Relaxed structures from a DFT study of Zn on Hf's site near the interface of amorphous HfO2 on amorphous InGaZn4O7

They can include metastable forms and reference structures, such as a clean host or a free molecule. Learned potentials proposed many of the starting structures, and made any amorphous part.

A periodic cell (Ga11Hf39In11O157Zn45, charge -2), relaxed in r2SCAN:
263
Lattice="11 0 0 0 11 0 0 0 26.5684" pbc="T T T"
O 4.376 8.612 0.159
O 10.917 7.145 0.6
O 2.904 6.518 0.691
In 1.485 2.537 0.796
O 6.766 8.982 0.913
O 9.699 9.535 0.897
Zn 0.163 10.8 1.041
Zn 7.32 7.114 1.113
O 6.15 5.555 1.335
Zn 5.9 1.792 1.38
Zn 2.818 8.39 1.437
O 1.293 4.483 1.459
O 1.817 9.97 1.623
In 7.967 10.538 1.579
O 5.156 10.979 1.551
O 10.872 1.601 2.009
Zn 4.401 6.061 1.952
Zn 3.317 0.07 2.163
Zn 10.145 7.973 2.193
O 7.808 1.456 2.331
O 2.632 1.886 2.441
Zn 5.529 9.152 2.497
O 5.446 3.202 2.609
O 8.911 4.139 2.676
Zn 6.932 4.374 2.691
Ga 9.314 2.373 2.765
O 8.411 7.266 2.794
O 4.234 7.822 2.893
Zn 1.481 5.18 3.2
O 3.461 5.424 3.605
O 7.045 9.963 3.584
Zn 0.999 1.846 3.69
In 3.749 3.22 3.716
O 0.123 6.5 3.672
O 10.256 9.175 3.926
O 3.985 10.616 4.03
In 9.053 5.721 4.122
Zn 5.794 0.258 4.366
O 1.731 3.527 4.432
O 9.97 1.885 4.509
Zn 8.201 8.697 4.458
O 7.104 4.888 4.624
Ga 3.63 7.053 4.601
O 2.195 8.358 4.589
Zn 10.146 10.948 4.728
Ga 0.41 7.957 4.77
O 5.026 2.071 5.041
O 1.27 0.308 5.088
Ga 2.738 10.04 5.173
Zn 6.375 3.364 5.46
O 8.286 7.207 5.678
O 5.059 7.382 5.717
Zn 1.053 4.696 5.901
O 10.053 4.968 5.867
Zn 9.571 3.072 6.099
Zn 6.544 6.149 6.101
O 8.912 10.397 6.12
O 2.389 6.097 6.25
O 6.024 10.848 6.373
Ga 1.189 1.361 6.64
O 0.102 7.941 6.577
O 7.78 2.423 6.725
Zn 5.378 8.991 6.744
Zn 4.682 1.293 6.765
Ga 7.699 0.504 6.949
O 0.471 3.008 6.915
O 5.372 4.512 6.864
O 3.307 9.497 6.885
In 9.482 6.589 7.338
O 2.858 1.129 7.395
Zn 3.726 5.301 7.448
Zn 10.223 9.575 7.398
Zn 2.002 7.673 7.541
O 0.1 0.325 7.71
O 7.65 5.53 7.966
O 6.37 8.349 8.336
In 6.598 3.656 8.408
O 5.25 2.017 8.487
Ga 2.676 10.462 8.472
Zn 0.666 3.893 8.713
O 10.718 5.583 8.732
O 7.716 0.277 8.76
O 2.635 4.14 8.831
O 3.507 6.912 8.809
O 9.421 8.391 8.761
O 1.448 9.106 8.817
Zn 3.335 2.358 9.208
Zn 4.66 8.358 9.448
Ga 0.252 0.935 9.455
In 6.771 6.461 9.611
O 4.207 10.248 9.588
Zn 5.736 0.574 9.665
O 2.059 0.778 9.833
O 10.702 2.614 9.808
In 7.722 9.353 9.81
O 5.369 4.893 9.993
O 7.395 3.125 10.386
In 3.303 5.52 10.4
In 10.99 8.952 10.359
O 10.122 10.887 10.398
Zn 8.274 1.349 10.457
Ga 10.314 5.923 10.473
O 6.069 7.992 10.843
O 8.46 6.127 10.879
O 4.13 2.059 11.015
O 0.573 7.106 11.093
O 6.901 10.989 11.108
Zn 5.605 3.355 11.35
O 8.963 8.874 11.495
In 3.341 10.955 11.549
Zn 8.436 4.27 11.638
O 10.438 4.556 11.721
Zn 10.781 2.634 11.78
O 1.599 9.76 11.906
O 2.312 4.547 11.968
O 3.735 6.878 12.057
O 9.092 1.603 12.307
Zn 2.092 7.945 12.289
Zn 9.422 10.63 12.276
Zn 2.767 2.639 12.358
Zn 8.353 7.409 12.579
Ga 5.183 7.929 12.579
O 4.725 9.701 12.571
O 1.048 1.777 12.91
Zn 6.353 10.798 12.976
O 5.16 4.014 13.122
Zn 0.515 5.496 13.107
O 6.581 7.036 13.4
O 3.763 0.879 13.458
O 8.179 4.098 13.541
Zn 3.484 5.139 13.471
Zn 1.076 10.818 13.722
O 6.556 1.637 13.786
Ga 8.296 2.277 13.909
O 9.622 6.675 13.871
O 1.442 7.064 13.85
O 10.233 9.956 13.88
Zn 6.475 5.08 13.971
O 7.243 9.616 14.239
O 2.956 3.156 14.328
Zn 10.839 8.13 14.421
O 10.91 4.232 14.58
Hf 4.809 2.254 14.673
Zn 4.024 10.207 14.661
O 4.535 8.197 14.776
Hf 1.135 2.672 14.938
O 2.15 9.614 14.891
O 9.389 1.55 15.2
Hf 9.289 5.248 15.332
O 3.216 5.67 15.258
Hf 8.796 10.341 15.396
O 1.066 0.837 15.549
O 7.299 5.888 15.546
Hf 6.569 7.873 15.51
Hf 2.624 7.595 15.644
O 4.743 0.749 16.028
O 5.117 3.785 16.042
O 8.491 8.365 16.117
O 8.201 3.751 16.223
O 0.68 7.863 16.237
O 7.538 0.528 16.49
O 10.308 9.982 16.612
O 1.783 3.375 16.726
O 5.916 9.229 16.942
Hf 1.373 10.331 16.917
Hf 3.378 4.676 17.045
O 5.64 6.708 17.042
O 9.792 6.019 17.084
O 3.016 9.069 17.187
Hf 8.708 2.092 17.293
Hf 6.632 4.802 17.385
Hf 10.131 8.024 17.531
Hf 5.863 0.178 17.649
O 3.064 6.598 17.572
O 1.966 0.82 18.081
O 10.225 3.558 18.141
Hf 4.575 8.063 18.1
O 10.19 1.056 18.267
O 7.239 2.986 18.372
Hf 0.942 2.435 18.51
O 4.861 4.457 18.484
O 0.396 9.424 18.647
O 7.723 5.904 18.77
O 7.563 0.465 18.941
O 8.712 8.774 18.915
O 4.853 9.958 18.984
O 2.341 3.93 19.114
O 5.09 1.573 19.195
Hf 9.616 5.221 19.211
O 10.973 6.942 19.258
Hf 9.394 10.668 19.564
O 5.583 7.458 19.819
Hf 4.141 3.331 20.056
Hf 7.197 2.063 20.345
Hf 7.629 7.716 20.269
Zn 1.756 5.521 20.408
Hf 1.039 8.647 20.36
Hf 4.327 0.02 20.542
O 0.611 2.023 20.499
O 8.623 3.682 20.457
O 2.69 7.47 20.618
O 2.385 10.283 20.58
O 10.868 4.727 20.842
O 8.985 1.161 20.872
O 8.89 6.438 21.018
O 10.863 10.303 21.041
O 3.284 1.72 21.11
O 5.862 3.476 21.108
O 3.527 4.913 21.337
O 8.31 9.556 21.303
O 6.142 0.538 21.415
Hf 10.026 2.786 21.56
Hf 4.602 7.366 21.647
Hf 1.561 0.717 21.808
O 4.686 9.451 21.855
O 10.93 7.93 22.081
O 6.673 7.989 22.145
O 1.319 5.866 22.54
Hf 10.146 5.9 22.513
O 7.74 2.51 22.707
O 5.709 5.914 22.67
Hf 6.577 10.025 22.664
Hf 9.879 9.87 22.845
O 1.587 3.11 22.885
O 10.815 1.08 22.981
Hf 6.46 4.08 22.988
O 1.528 9.694 23.011
Hf 2.806 4.546 23.188
O 10.213 3.904 23.268
O 3.548 7.38 23.398
O 8.22 5.467 23.502
Hf 1.505 7.68 23.495
O 8.248 10.858 23.59
O 2.476 0.898 23.71
O 4.574 3.456 23.653
O 8.831 8.232 23.777
Hf 7.067 7.088 24.074
O 5.676 0.605 24.258
Hf 0.414 2.463 24.494
O 6.038 8.91 24.507
Hf 7.7 1.504 24.625
O 10.933 6.728 24.581
Hf 4.037 1.845 24.846
O 10.727 9.697 24.777
O 2.469 5.673 24.912
O 7.113 3.563 25.013
Zn 9.056 4.153 24.95
Hf 1.805 10.428 24.954
O 9.473 2.082 25.164
O 5.571 6.126 25.279
O 2.104 8.433 25.323
O 2.319 2.926 25.468
Hf 3.884 7.167 25.47
Hf 9.809 8.113 25.663
O 3.613 0.018 25.822
O 10.925 4.12 25.777
O 8.146 7.019 25.923
O 0.81 0.888 26.04
Hf 5.522 10.181 26.063
Zn 5.84 4.404 26.276
O 7.202 0.443 26.353
O 4.982 2.637 26.424
Hf 1.042 5.679 26.401

A periodic cell (Ga11Hf39In11O157Zn45, charge +4), relaxed in r2SCAN:
263
Lattice="11 0 0 0 11 0 0 0 26.5684" pbc="T T T"
O 4.388 8.59 0.162
O 10.948 7.134 0.609
O 2.943 6.49 0.657
In 1.453 2.517 0.852
O 9.697 9.5 0.892
O 6.698 8.927 1
Zn 0.177 10.761 1.033
Zn 7.322 7.093 1.166
O 6.168 5.521 1.338
Zn 5.939 1.778 1.441
O 1.33 4.476 1.487
Zn 2.846 8.351 1.464
O 5.178 10.974 1.53
O 1.854 9.947 1.586
In 7.972 10.475 1.631
O 10.864 1.558 2.005
Zn 4.405 6.022 1.976
Zn 3.326 0.055 2.164
Zn 10.167 7.934 2.222
O 7.796 1.435 2.29
O 2.642 1.852 2.463
O 5.42 3.222 2.585
Zn 5.486 9.158 2.629
O 8.894 4.115 2.68
Zn 6.936 4.354 2.719
Ga 9.305 2.345 2.764
O 8.413 7.25 2.802
O 4.224 7.773 2.899
Zn 1.472 5.164 3.235
O 3.468 5.388 3.614
O 7.059 9.958 3.61
Zn 0.989 1.824 3.709
In 3.73 3.207 3.744
O 0.117 6.495 3.669
O 10.258 9.153 3.935
O 4.051 10.513 3.989
In 9.07 5.702 4.129
Zn 5.817 0.262 4.409
O 1.717 3.506 4.439
O 9.965 1.856 4.501
Zn 8.227 8.719 4.536
O 7.106 4.856 4.623
Ga 3.616 7.003 4.643
O 2.205 8.336 4.59
Zn 10.172 10.927 4.731
Ga 0.423 7.943 4.781
O 5.029 2.054 5.029
O 1.31 0.291 5.083
Ga 2.767 10.013 5.159
Zn 6.399 3.323 5.482
O 8.271 7.171 5.684
O 5.082 7.363 5.708
Zn 1.061 4.67 5.918
O 10.062 4.949 5.872
Zn 9.586 3.049 6.102
Zn 6.547 6.115 6.104
O 8.906 10.352 6.101
O 2.41 6.08 6.238
O 6.025 10.847 6.396
Ga 1.206 1.339 6.64
O 0.107 7.916 6.59
O 7.786 2.402 6.724
Zn 5.391 8.976 6.723
Zn 4.682 1.296 6.777
Ga 7.717 0.486 6.938
O 0.472 2.979 6.924
O 5.387 4.504 6.859
O 3.323 9.492 6.882
In 9.498 6.551 7.341
O 2.869 1.129 7.417
Zn 10.22 9.549 7.385
Zn 3.727 5.271 7.458
Zn 2.001 7.648 7.544
O 0.136 0.271 7.707
O 7.654 5.505 7.949
O 6.39 8.34 8.328
In 6.616 3.634 8.411
O 5.239 2.023 8.513
Ga 2.679 10.448 8.462
Zn 0.656 3.877 8.714
O 7.74 0.268 8.752
O 10.744 5.589 8.753
O 3.518 6.894 8.797
O 9.436 8.373 8.776
O 2.63 4.136 8.858
O 1.503 9.058 8.867
Zn 3.323 2.345 9.213
Ga 0.255 0.912 9.443
Zn 4.655 8.358 9.379
Zn 5.771 0.525 9.589
In 6.755 6.458 9.566
O 4.215 10.24 9.605
O 2.06 0.752 9.845
O 10.696 2.587 9.806
In 7.755 9.347 9.801
O 5.358 4.904 10.016
In 10.982 8.917 10.329
Zn 8.284 1.338 10.433
O 7.38 3.107 10.392
In 3.289 5.529 10.395
O 10.153 10.855 10.412
Ga 10.309 5.923 10.482
O 6.063 8 10.816
O 8.441 6.141 10.86
O 4.069 2.084 11.072
O 6.896 10.97 11.077
O 0.554 7.104 11.167
Zn 5.589 3.354 11.336
O 8.953 8.898 11.539
In 3.334 10.961 11.51
Zn 8.423 4.275 11.588
O 10.42 4.549 11.723
Zn 10.772 2.629 11.76
O 2.287 4.598 12.017
O 1.601 9.787 12.016
O 3.697 6.9 12.098
O 9.097 1.584 12.281
Zn 2.04 7.942 12.345
Zn 9.508 10.628 12.293
Zn 2.724 2.682 12.363
Zn 8.29 7.392 12.515
Ga 5.191 7.93 12.473
O 4.736 9.712 12.649
O 1.022 1.783 12.947
Zn 6.416 10.79 12.917
Zn 0.614 5.461 13.048
O 5.165 4.015 13.135
O 6.521 7.104 13.445
O 3.668 0.846 13.487
O 8.156 4.116 13.512
Zn 3.548 5.173 13.451
O 6.537 1.619 13.739
Zn 1.125 10.812 13.74
Ga 8.27 2.282 13.82
O 9.543 6.706 13.836
Zn 6.469 5.127 13.958
O 1.361 7.103 13.96
O 10.211 10.017 14.008
O 2.942 3.137 14.344
Zn 10.701 8.142 14.397
O 7.146 9.672 14.354
O 10.945 4.219 14.541
Hf 4.814 2.24 14.647
Zn 4.097 10.189 14.588
Hf 1.097 2.623 14.933
O 4.475 8.239 14.93
O 2.245 9.652 14.919
O 9.351 1.589 15.157
Hf 9.293 5.233 15.193
O 3.253 5.73 15.238
Hf 8.694 10.377 15.409
O 1.02 0.756 15.574
O 7.303 5.955 15.563
Hf 2.577 7.625 15.646
Hf 6.559 7.9 15.564
O 4.727 0.695 15.968
O 5.124 3.76 16.006
O 8.162 3.8 16.165
O 0.54 8.3 16.245
O 8.626 8.486 16.169
O 7.466 0.593 16.474
O 1.807 3.347 16.714
Hf 3.41 4.626 16.937
O 9.898 5.931 16.942
O 5.534 6.686 17.032
Hf 1.408 10.291 16.977
Hf 8.659 2.16 17.139
O 5.944 9.183 17.055
O 10.088 10.52 17.133
O 2.983 9.026 17.235
Hf 6.62 4.835 17.34
O 2.897 6.514 17.618
Hf 5.806 0.159 17.652
Hf 10.181 7.788 17.651
O 10.114 0.738 17.985
O 1.929 0.819 18.141
O 10.191 3.291 18.181
Hf 4.533 8.054 18.182
O 7.199 2.931 18.274
O 4.853 4.47 18.44
Hf 1.062 2.516 18.575
O 7.766 5.856 18.708
O 0.487 9.216 18.715
O 7.467 0.268 18.942
O 8.777 8.578 18.941
O 4.746 9.975 19.002
O 2.344 4.031 19.089
O 5.11 1.58 19.187
O 0.026 6.577 19.17
Hf 9.539 5.012 19.299
Zn 1.923 6.024 19.412
Hf 9.246 10.496 19.627
O 5.63 7.404 19.807
Hf 4.162 3.473 20.085
Hf 7.121 1.993 20.206
O 2.841 7.615 20.338
Hf 7.627 7.636 20.302
O 8.483 3.598 20.418
O 0.499 2.043 20.484
Hf 1.188 8.863 20.526
Hf 4.34 0.095 20.559
O 2.381 10.457 20.62
O 8.914 1.139 20.747
O 3.262 1.855 21.035
O 10.673 4.562 20.962
O 8.869 6.345 21.029
O 10.809 10.367 21.048
O 5.889 3.412 21.122
O 3.699 5.096 21.289
O 8.28 9.512 21.258
O 6.136 0.568 21.45
Hf 9.859 2.732 21.644
Hf 4.624 7.316 21.622
Hf 1.54 0.898 21.815
O 4.68 9.45 21.826
O 10.927 7.938 22.068
O 6.662 7.975 22.163
O 1.303 5.895 22.485
Hf 10.203 5.853 22.487
O 5.833 5.883 22.652
Hf 6.525 10.014 22.68
O 7.896 2.531 22.782
O 1.654 3.124 22.923
O 1.548 9.653 22.934
Hf 9.911 9.821 22.869
O 10.817 1.117 23.015
Hf 6.469 4.027 22.973
Hf 2.819 4.681 23.072
O 10.284 3.872 23.349
O 3.518 7.252 23.325
Hf 1.462 7.65 23.539
O 4.576 3.491 23.644
O 8.261 5.393 23.579
O 8.267 10.835 23.552
O 2.536 0.906 23.668
O 8.835 8.213 23.789
Hf 7.09 7.081 24.101
O 5.714 0.599 24.251
Hf 0.476 2.477 24.547
O 6.008 8.877 24.507
O 10.938 6.697 24.611
Hf 7.715 1.4 24.678
O 10.798 9.617 24.746
Hf 4.048 1.879 24.829
Zn 9.054 4.068 24.922
O 2.466 5.645 24.889
Hf 1.851 10.428 24.908
O 7.119 3.494 25.034
O 9.475 2.121 25.228
O 5.595 6.092 25.269
O 2.203 8.452 25.281
Hf 3.897 7.134 25.453
O 2.375 2.852 25.563
Hf 9.82 8.09 25.703
O 3.637 0.03 25.794
O 10.971 4.069 25.827
O 0.804 0.841 25.998
O 8.12 7.051 25.961
Hf 5.511 10.162 26.072
O 7.277 0.292 26.332
Zn 5.888 4.413 26.287
O 5.149 2.603 26.403
Hf 1.073 5.652 26.431

A periodic cell (Ga11Hf39In11O157Zn45), relaxed in r2SCAN:
263
Lattice="11 0 0 0 11 0 0 0 26.5684" pbc="T T T"
O 4.387 8.615 0.159
O 10.949 7.156 0.613
O 2.94 6.512 0.663
In 1.435 2.539 0.85
O 6.757 8.975 0.938
O 9.702 9.526 0.884
Zn 0.178 10.78 1.041
Zn 7.326 7.118 1.139
O 6.159 5.557 1.332
Zn 5.902 1.797 1.428
Zn 2.838 8.381 1.445
O 1.316 4.501 1.491
O 5.157 10.989 1.541
O 1.837 9.963 1.607
In 7.977 10.518 1.607
O 10.852 1.578 2.019
Zn 4.401 6.039 1.964
Zn 3.316 0.072 2.181
Zn 10.162 7.955 2.212
O 7.789 1.45 2.326
O 2.618 1.875 2.469
Zn 5.522 9.153 2.529
O 5.407 3.235 2.591
O 8.899 4.13 2.682
Zn 6.924 4.375 2.704
Ga 9.297 2.364 2.777
O 8.416 7.264 2.802
O 4.235 7.808 2.892
Zn 1.473 5.18 3.239
O 3.459 5.418 3.618
O 7.049 9.959 3.596
Zn 0.985 1.837 3.717
In 3.731 3.217 3.738
O 0.112 6.498 3.684
O 10.259 9.167 3.93
O 4.002 10.58 4.026
In 9.051 5.71 4.134
Zn 5.798 0.249 4.389
O 9.96 1.871 4.514
O 1.72 3.519 4.452
Zn 8.207 8.689 4.476
O 7.096 4.878 4.628
Ga 3.633 7.046 4.607
O 2.196 8.345 4.596
Zn 10.15 10.936 4.733
Ga 0.41 7.95 4.785
O 5.028 2.061 5.035
O 1.277 0.296 5.096
Ga 2.744 10.026 5.175
Zn 6.375 3.355 5.473
O 8.285 7.193 5.687
O 5.061 7.372 5.721
Zn 1.046 4.679 5.927
O 10.049 4.95 5.878
Zn 9.568 3.057 6.11
Zn 6.542 6.137 6.108
O 8.91 10.384 6.121
O 2.381 6.079 6.267
O 6.021 10.843 6.389
O 0.1 7.928 6.59
Ga 1.192 1.341 6.652
O 7.775 2.409 6.734
Zn 5.383 8.981 6.741
Zn 4.679 1.296 6.77
O 0.459 2.981 6.931
O 5.369 4.49 6.875
O 3.311 9.489 6.889
Ga 7.701 0.492 6.95
In 9.484 6.563 7.343
O 2.861 1.123 7.412
Zn 10.209 9.553 7.393
Zn 3.721 5.276 7.452
Zn 1.998 7.646 7.55
O 0.126 0.277 7.721
O 7.651 5.505 7.968
O 6.379 8.333 8.336
In 6.602 3.632 8.412
O 5.245 2 8.507
Ga 2.675 10.441 8.472
Zn 0.655 3.871 8.725
O 10.721 5.57 8.749
O 7.727 0.257 8.763
O 3.516 6.883 8.815
O 9.428 8.37 8.774
O 2.625 4.118 8.854
O 1.482 9.062 8.852
Zn 3.33 2.334 9.217
Zn 4.658 8.339 9.418
Ga 0.255 0.903 9.461
Zn 5.758 0.526 9.626
In 6.762 6.439 9.599
O 4.213 10.226 9.597
O 2.06 0.745 9.847
O 10.692 2.578 9.81
In 7.737 9.33 9.812
O 5.365 4.875 10.014
In 10.99 8.916 10.348
O 7.389 3.094 10.393
In 3.299 5.498 10.402
O 10.138 10.85 10.415
Zn 8.274 1.321 10.459
Ga 10.304 5.905 10.486
O 6.065 7.976 10.835
O 8.447 6.113 10.882
O 4.095 2.053 11.05
O 0.562 7.084 11.13
O 6.895 10.955 11.1
Zn 5.598 3.323 11.342
O 8.955 8.86 11.519
In 3.348 10.932 11.531
Zn 8.424 4.252 11.624
O 10.426 4.528 11.724
Zn 10.761 2.606 11.772
O 2.291 4.551 11.997
O 1.608 9.742 11.952
O 3.727 6.854 12.079
O 9.09 1.559 12.309
Zn 2.078 7.913 12.306
Zn 9.464 10.598 12.295
Zn 2.731 2.634 12.359
Ga 5.194 7.903 12.534
Zn 8.322 7.383 12.568
O 4.734 9.681 12.613
O 1.025 1.758 12.923
Zn 6.409 10.742 12.962
O 5.158 3.973 13.128
Zn 0.583 5.425 13.077
O 6.55 7.022 13.42
O 3.69 0.832 13.472
O 8.17 4.072 13.532
Zn 3.518 5.121 13.464
Zn 1.109 10.773 13.718
O 6.552 1.589 13.768
Ga 8.287 2.247 13.887
O 9.588 6.658 13.859
O 1.434 7.03 13.885
O 10.239 9.926 13.933
Zn 6.472 5.061 13.96
O 2.938 3.125 14.34
O 7.212 9.58 14.294
Zn 10.811 8.079 14.391
Hf 4.803 2.197 14.642
O 10.93 4.209 14.583
Zn 4.055 10.165 14.626
O 4.508 8.19 14.833
Hf 1.103 2.607 14.932
O 2.191 9.579 14.904
O 9.398 1.538 15.186
Hf 9.289 5.224 15.287
O 3.254 5.657 15.26
Hf 8.784 10.286 15.423
O 1.051 0.755 15.543
Hf 6.54 7.842 15.549
O 7.273 5.87 15.56
Hf 2.619 7.562 15.643
O 4.75 0.678 15.99
O 5.114 3.707 16.014
O 8.497 8.332 16.142
O 8.204 3.738 16.192
O 0.664 7.955 16.232
O 7.541 0.501 16.484
O 1.794 3.28 16.725
O 10.251 10 16.757
Hf 1.35 10.266 16.925
Hf 3.397 4.553 16.964
O 9.813 5.989 17.031
O 5.534 6.664 17.043
O 5.917 9.171 17.019
Hf 8.721 2.075 17.213
O 2.985 8.973 17.218
Hf 6.625 4.774 17.355
Hf 5.849 0.136 17.647
O 2.94 6.449 17.642
Hf 10.137 7.949 17.555
O 1.905 0.77 18.099
O 10.231 3.52 18.11
Hf 4.531 8.035 18.178
O 10.167 1.055 18.304
O 7.197 2.881 18.267
O 4.853 4.413 18.451
Hf 0.933 2.419 18.555
O 7.729 5.82 18.706
O 0.453 9.305 18.714
O 7.513 0.322 18.95
O 8.779 8.702 18.95
O 4.783 9.961 18.995
O 2.32 3.979 19.081
O 5.102 1.565 19.195
Hf 9.579 5.13 19.229
O 0.063 6.73 19.196
Zn 1.912 5.992 19.367
Hf 9.369 10.631 19.568
O 5.66 7.443 19.818
Hf 4.116 3.442 20.085
Hf 7.13 2.016 20.227
O 2.861 7.622 20.309
Hf 7.649 7.75 20.319
O 8.53 3.6 20.352
Hf 4.338 0.077 20.546
O 0.537 2.075 20.537
Hf 1.159 8.803 20.469
O 2.383 10.407 20.597
O 8.91 1.141 20.84
O 10.673 4.629 20.94
O 8.876 6.426 21.002
O 3.267 1.808 21.076
O 5.874 3.431 21.111
O 10.856 10.381 21.06
O 3.679 5.094 21.267
O 8.304 9.561 21.31
O 6.13 0.575 21.447
Hf 9.88 2.781 21.627
Hf 4.628 7.349 21.613
Hf 1.54 0.836 21.819
O 4.685 9.464 21.837
O 10.916 7.988 22.083
O 6.666 8.011 22.174
Hf 10.199 5.892 22.462
O 1.304 5.954 22.483
O 5.802 5.916 22.649
Hf 6.535 10.052 22.7
O 7.882 2.575 22.75
O 1.664 3.198 22.943
Hf 9.873 9.884 22.854
O 10.814 1.128 23.014
Hf 6.46 4.066 22.961
O 1.605 9.695 22.963
Hf 2.824 4.731 23.066
O 10.28 3.909 23.331
O 3.511 7.295 23.322
O 8.261 5.454 23.518
Hf 1.454 7.704 23.543
O 4.571 3.521 23.643
O 8.251 10.886 23.588
O 2.465 0.968 23.708
O 8.813 8.273 23.812
Hf 7.091 7.099 24.096
O 5.7 0.63 24.247
Hf 0.483 2.5 24.524
O 6.005 8.905 24.515
O 10.934 6.726 24.615
Hf 7.709 1.485 24.68
O 10.798 9.635 24.73
Hf 4.038 1.916 24.839
Zn 9.07 4.135 24.918
O 2.469 5.68 24.895
Hf 1.842 10.456 24.934
O 7.121 3.561 25.008
O 9.483 2.136 25.201
O 5.587 6.128 25.262
O 2.179 8.469 25.304
Hf 3.897 7.176 25.451
O 2.36 2.889 25.58
Hf 9.814 8.113 25.691
O 3.634 0.051 25.79
O 10.968 4.101 25.821
O 8.152 7.013 25.941
O 0.796 0.867 26.022
Hf 5.517 10.189 26.08
O 7.246 0.392 26.348
Zn 5.874 4.436 26.279
O 5.099 2.637 26.4
Hf 1.072 5.677 26.422
